Relaxed structures from a DFT study of the reaction Te (adatom) + Ge (top layer) → Te (top layer) + Ge (adatom) (an adatom's exchange into the top layer) on clean Si(001)-2×1, with its top layer of Ge

They can include metastable forms and reference structures, such as a clean host or a free molecule. Learned potentials proposed many of the starting structures, and made any amorphous part.

A slab (Ge16H32Si96Te), relaxed in r2SCAN+rVV10 with the first 64 atoms held:
145
Lattice="15.3748 0 0 0 15.3748 0 0 0 25" pbc="T T F"
H 1.922 0.789 6
H 5.766 0.789 6
H 9.609 0.789 6
H 13.453 0.789 6
H 1.922 3.055 6
H 5.766 3.055 6
H 9.609 3.055 6
H 13.453 3.055 6
H 1.922 4.633 6
H 5.766 4.633 6
H 9.609 4.633 6
H 13.453 4.633 6
H 1.922 6.899 6
H 5.766 6.899 6
H 9.609 6.899 6
H 13.453 6.899 6
H 1.922 8.476 6
H 5.766 8.476 6
H 9.609 8.476 6
H 13.453 8.476 6
H 1.922 10.742 6
H 5.766 10.742 6
H 9.609 10.742 6
H 13.453 10.742 6
H 1.922 12.32 6
H 5.766 12.32 6
H 9.609 12.32 6
H 13.453 12.32 6
H 1.922 14.586 6
H 5.766 14.586 6
H 9.609 14.586 6
H 13.453 14.586 6
Si 1.922 1.922 6.968
Si 5.766 1.922 6.968
Si 9.609 1.922 6.968
Si 13.453 1.922 6.968
Si 1.922 5.766 6.968
Si 5.766 5.766 6.968
Si 9.609 5.766 6.968
Si 13.453 5.766 6.968
Si 1.922 9.609 6.968
Si 5.766 9.609 6.968
Si 9.609 9.609 6.968
Si 13.453 9.609 6.968
Si 1.922 13.453 6.968
Si 5.766 13.453 6.968
Si 9.609 13.453 6.968
Si 13.453 13.453 6.968
Si 0 1.922 8.327
Si 3.844 1.922 8.327
Si 7.687 1.922 8.327
Si 11.531 1.922 8.327
Si 0 5.766 8.327
Si 3.844 5.766 8.327
Si 7.687 5.766 8.327
Si 11.531 5.766 8.327
Si 0 9.609 8.327
Si 3.844 9.609 8.327
Si 7.687 9.609 8.327
Si 11.531 9.609 8.327
Si 0 13.453 8.327
Si 3.844 13.453 8.327
Si 7.687 13.453 8.327
Si 11.531 13.453 8.327
Si 3.851 0 9.686
Si 11.536 -0.001 9.68
Si 3.897 3.846 9.689
Si 7.695 3.838 9.676
Si 11.595 3.844 9.683
Si 0.025 3.861 9.71
Si 3.861 7.685 9.684
Si 7.638 7.683 9.687
Si 11.545 7.687 9.683
Si 15.332 7.677 9.693
Si 3.884 11.532 9.682
Si 7.666 11.528 9.685
Si 11.564 11.531 9.683
Si 15.334 11.545 9.661
Si 7.632 15.371 9.683
Si 15.315 15.373 9.68
Si 1.908 11.592 10.923
Si 1.887 0.03 10.96
Si 9.647 3.839 10.968
Si 1.991 3.926 11.04
Si 1.915 7.71 10.981
Si 9.588 7.684 10.967
Si 9.619 11.516 10.974
Si 9.58 15.369 10.963
Si 13.417 0 11.111
Si 5.809 3.803 11.091
Si 13.494 3.846 11.115
Si 5.74 7.662 11.122
Si 13.429 7.688 11.116
Si 5.78 11.505 11.119
Si 13.462 11.544 11.103
Si 5.737 15.348 11.118
Si 1.872 9.681 12.217
Si 9.606 1.915 12.303
Si 1.911 1.953 12.295
Si 9.633 5.764 12.303
Si 9.589 9.594 12.323
Si 9.597 13.447 12.297
Si 1.909 13.484 12.306
Si 5.769 1.891 12.506
Si 13.44 1.919 12.502
Si 5.803 5.706 12.48
Si 13.47 5.764 12.509
Si 1.982 5.87 12.451
Si 5.752 9.579 12.518
Si 13.437 9.626 12.486
Si 5.756 13.422 12.517
Si 13.439 13.457 12.508
Si 0.053 9.506 13.745
Si 3.686 9.745 13.658
Si 0.051 1.791 13.775
Si 7.756 1.767 13.799
Si 3.757 1.939 13.756
Si 11.455 2.048 13.794
Si 11.485 5.642 13.791
Si 0.061 5.914 13.834
Si 7.775 5.866 13.778
Si 7.733 9.447 13.822
Si 11.464 9.739 13.786
Si 3.764 13.244 13.802
Si 11.445 13.323 13.786
Si 0.053 13.595 13.795
Si 7.753 13.554 13.791
Si 3.938 5.488 13.933
Ge 0.901 3.828 14.592
Ge 8.63 3.817 14.598
Ge 10.627 7.689 14.607
Ge 0.923 11.545 14.59
Ge 8.611 11.501 14.605
Ge 2.893 15.285 14.587
Ge 10.591 15.372 14.602
Ge 2.829 7.858 14.802
Ge 0.515 0.009 15.404
Ge 3.269 3.667 15.425
Ge 11.013 3.845 15.403
Ge 8.204 7.647 15.415
Ge 0.398 7.742 15.441
Ge 3.306 11.446 15.402
Ge 10.997 11.528 15.4
Ge 8.208 15.349 15.409
Te 4.861 6.87 15.978

A slab (Ge16H32Si96Te), relaxed in r2SCAN+rVV10 with the first 64 atoms held:
145
Lattice="15.3748 0 0 0 15.3748 0 0 0 25" pbc="T T F"
H 1.922 0.789 6
H 5.766 0.789 6
H 9.609 0.789 6
H 13.453 0.789 6
H 1.922 3.055 6
H 5.766 3.055 6
H 9.609 3.055 6
H 13.453 3.055 6
H 1.922 4.633 6
H 5.766 4.633 6
H 9.609 4.633 6
H 13.453 4.633 6
H 1.922 6.899 6
H 5.766 6.899 6
H 9.609 6.899 6
H 13.453 6.899 6
H 1.922 8.476 6
H 5.766 8.476 6
H 9.609 8.476 6
H 13.453 8.476 6
H 1.922 10.742 6
H 5.766 10.742 6
H 9.609 10.742 6
H 13.453 10.742 6
H 1.922 12.32 6
H 5.766 12.32 6
H 9.609 12.32 6
H 13.453 12.32 6
H 1.922 14.586 6
H 5.766 14.586 6
H 9.609 14.586 6
H 13.453 14.586 6
Si 1.922 1.922 6.968
Si 5.766 1.922 6.968
Si 9.609 1.922 6.968
Si 13.453 1.922 6.968
Si 1.922 5.766 6.968
Si 5.766 5.766 6.968
Si 9.609 5.766 6.968
Si 13.453 5.766 6.968
Si 1.922 9.609 6.968
Si 5.766 9.609 6.968
Si 9.609 9.609 6.968
Si 13.453 9.609 6.968
Si 1.922 13.453 6.968
Si 5.766 13.453 6.968
Si 9.609 13.453 6.968
Si 13.453 13.453 6.968
Si 0 1.922 8.327
Si 3.844 1.922 8.327
Si 7.687 1.922 8.327
Si 11.531 1.922 8.327
Si 0 5.766 8.327
Si 3.844 5.766 8.327
Si 7.687 5.766 8.327
Si 11.531 5.766 8.327
Si 0 9.609 8.327
Si 3.844 9.609 8.327
Si 7.687 9.609 8.327
Si 11.531 9.609 8.327
Si 0 13.453 8.327
Si 3.844 13.453 8.327
Si 7.687 13.453 8.327
Si 11.531 13.453 8.327
Si 3.894 0 9.684
Si 7.675 0 9.686
Si 11.578 0 9.688
Si 15.359 0 9.686
Si 3.858 3.843 9.682
Si 7.636 3.841 9.68
Si 11.549 3.839 9.674
Si 15.33 3.842 9.68
Si 3.9 7.687 9.69
Si 7.675 7.687 9.691
Si 11.562 7.687 9.694
Si 15.359 7.687 9.688
Si 3.858 11.532 9.682
Si 7.636 11.534 9.679
Si 11.549 11.535 9.674
Si 15.33 11.533 9.681
Si 9.593 3.834 10.944
Si 9.593 11.538 10.943
Si 1.944 0.001 10.963
Si 9.631 -0.001 10.976
Si 1.901 3.844 10.963
Si 1.946 7.688 10.965
Si 9.62 7.687 10.998
Si 1.901 11.532 10.964
Si 5.789 0 11.119
Si 13.473 0 11.125
Si 5.74 3.843 11.116
Si 13.432 3.834 11.107
Si 5.795 7.688 11.134
Si 13.464 7.688 11.119
Si 5.74 11.532 11.116
Si 13.432 11.541 11.107
Si 1.919 1.923 12.299
Si 9.599 1.929 12.303
Si 9.573 5.732 12.295
Si 1.925 5.765 12.301
Si 1.925 9.611 12.301
Si 9.573 9.641 12.296
Si 9.599 13.443 12.301
Si 1.92 13.454 12.3
Si 5.762 1.922 12.512
Si 13.449 1.925 12.52
Si 5.775 5.752 12.523
Si 13.476 5.753 12.501
Si 5.775 9.624 12.523
Si 13.475 9.622 12.5
Si 5.763 13.453 12.513
Si 13.45 13.451 12.521
Si 11.463 5.731 13.747
Si 11.463 9.646 13.748
Si 3.768 1.795 13.791
Si 11.449 1.786 13.796
Si 0.073 2.05 13.794
Si 7.75 2.058 13.801
Si 0.081 5.631 13.798
Si 7.77 5.605 13.8
Si 3.775 5.894 13.792
Si 3.776 9.483 13.792
Si 0.081 9.74 13.796
Si 7.769 9.771 13.801
Si 0.072 13.321 13.795
Si 7.752 13.318 13.799
Si 3.768 13.582 13.792
Si 11.448 13.591 13.795
Ge 8.615 0.001 14.586
Ge 2.909 3.846 14.604
Ge 0.937 7.686 14.605
Ge 2.91 11.531 14.606
Ge 0.935 15.373 14.602
Ge 10.519 3.772 14.674
Ge 10.52 11.606 14.674
Ge 8.28 7.688 14.837
Ge 10.755 7.688 14.874
Ge 3.316 0.001 15.405
Ge 10.994 0.001 15.401
Ge 0.527 3.839 15.412
Ge 3.322 7.689 15.405
Ge 0.526 11.532 15.412
Ge 8.136 3.837 15.458
Ge 8.137 11.54 15.457
Te 9.534 7.686 17.139

A slab (Ge16H32Si96Te), relaxed in r2SCAN+rVV10 with the first 64 atoms held:
145
Lattice="15.3748 0 0 0 15.3748 0 0 0 25" pbc="T T F"
H 1.922 0.789 6
H 5.766 0.789 6
H 9.609 0.789 6
H 13.453 0.789 6
H 1.922 3.055 6
H 5.766 3.055 6
H 9.609 3.055 6
H 13.453 3.055 6
H 1.922 4.633 6
H 5.766 4.633 6
H 9.609 4.633 6
H 13.453 4.633 6
H 1.922 6.899 6
H 5.766 6.899 6
H 9.609 6.899 6
H 13.453 6.899 6
H 1.922 8.476 6
H 5.766 8.476 6
H 9.609 8.476 6
H 13.453 8.476 6
H 1.922 10.742 6
H 5.766 10.742 6
H 9.609 10.742 6
H 13.453 10.742 6
H 1.922 12.32 6
H 5.766 12.32 6
H 9.609 12.32 6
H 13.453 12.32 6
H 1.922 14.586 6
H 5.766 14.586 6
H 9.609 14.586 6
H 13.453 14.586 6
Si 1.922 1.922 6.968
Si 5.766 1.922 6.968
Si 9.609 1.922 6.968
Si 13.453 1.922 6.968
Si 1.922 5.766 6.968
Si 5.766 5.766 6.968
Si 9.609 5.766 6.968
Si 13.453 5.766 6.968
Si 1.922 9.609 6.968
Si 5.766 9.609 6.968
Si 9.609 9.609 6.968
Si 13.453 9.609 6.968
Si 1.922 13.453 6.968
Si 5.766 13.453 6.968
Si 9.609 13.453 6.968
Si 13.453 13.453 6.968
Si 0 1.922 8.327
Si 3.844 1.922 8.327
Si 7.687 1.922 8.327
Si 11.531 1.922 8.327
Si 0 5.766 8.327
Si 3.844 5.766 8.327
Si 7.687 5.766 8.327
Si 11.531 5.766 8.327
Si 0 9.609 8.327
Si 3.844 9.609 8.327
Si 7.687 9.609 8.327
Si 11.531 9.609 8.327
Si 0 13.453 8.327
Si 3.844 13.453 8.327
Si 7.687 13.453 8.327
Si 11.531 13.453 8.327
Si 3.887 0.001 9.692
Si 7.665 0.005 9.696
Si 11.579 -0.001 9.685
Si 15.367 0 9.694
Si 3.852 3.845 9.685
Si 7.65 3.838 9.676
Si 11.541 3.839 9.677
Si 15.319 3.843 9.686
Si 3.881 7.687 9.68
Si 7.682 7.696 9.66
Si 11.582 7.689 9.676
Si 15.356 7.69 9.683
Si 3.861 11.527 9.689
Si 7.645 11.53 9.69
Si 11.551 11.534 9.68
Si 15.336 11.526 9.695
Si 9.628 7.688 10.943
Si 1.947 0.007 10.992
Si 9.631 0.003 10.97
Si 1.892 3.82 10.972
Si 9.593 3.844 10.966
Si 1.934 7.665 10.972
Si 1.913 11.513 10.99
Si 9.6 11.529 10.967
Si 5.773 0.023 11.139
Si 5.756 3.824 11.094
Si 13.415 3.831 11.111
Si 5.8 7.717 11.072
Si 13.468 7.687 11.113
Si 5.745 11.542 11.127
Si 13.431 11.533 11.12
Si 13.474 15.37 11.119
Si 1.944 1.927 12.341
Si 9.602 1.926 12.311
Si 1.85 5.744 12.302
Si 9.592 5.78 12.277
Si 1.942 9.57 12.33
Si 9.616 9.595 12.28
Si 1.925 13.443 12.317
Si 9.613 13.452 12.304
Si 5.801 5.786 12.407
Si 13.447 1.913 12.515
Si 13.398 5.759 12.49
Si 5.785 9.607 12.515
Si 13.438 9.608 12.51
Si 5.762 13.467 12.522
Si 13.455 13.451 12.523
Si 5.724 1.945 12.557
Si 3.796 5.836 13.597
Si 7.768 5.625 13.72
Si 7.81 9.764 13.737
Si 11.454 1.794 13.805
Si 0.065 2.043 13.788
Si 7.741 2.06 13.793
Si 15.369 5.568 13.781
Si 11.409 5.89 13.775
Si 3.81 9.514 13.827
Si 11.435 9.48 13.786
Si 0.065 9.729 13.791
Si 0.077 13.321 13.805
Si 7.761 13.338 13.788
Si 3.775 13.615 13.813
Si 11.459 13.586 13.804
Si 3.729 1.921 13.874
Ge 0.941 0.004 14.611
Ge 8.617 0.016 14.611
Ge 10.558 3.835 14.597
Ge 0.794 7.628 14.586
Ge 10.579 11.54 14.594
Ge 2.915 11.57 14.642
Ge 2.983 3.914 15.067
Ge 3.209 7.616 15.234
Te 8.158 7.687 15.244
Ge 3.314 0.042 15.414
Ge 10.999 0.003 15.413
Ge 0.455 3.828 15.416
Ge 8.161 3.872 15.383
Ge 11.003 7.682 15.43
Ge 0.524 11.519 15.416
Ge 8.197 11.53 15.385
Ge 4.597 5.556 15.939
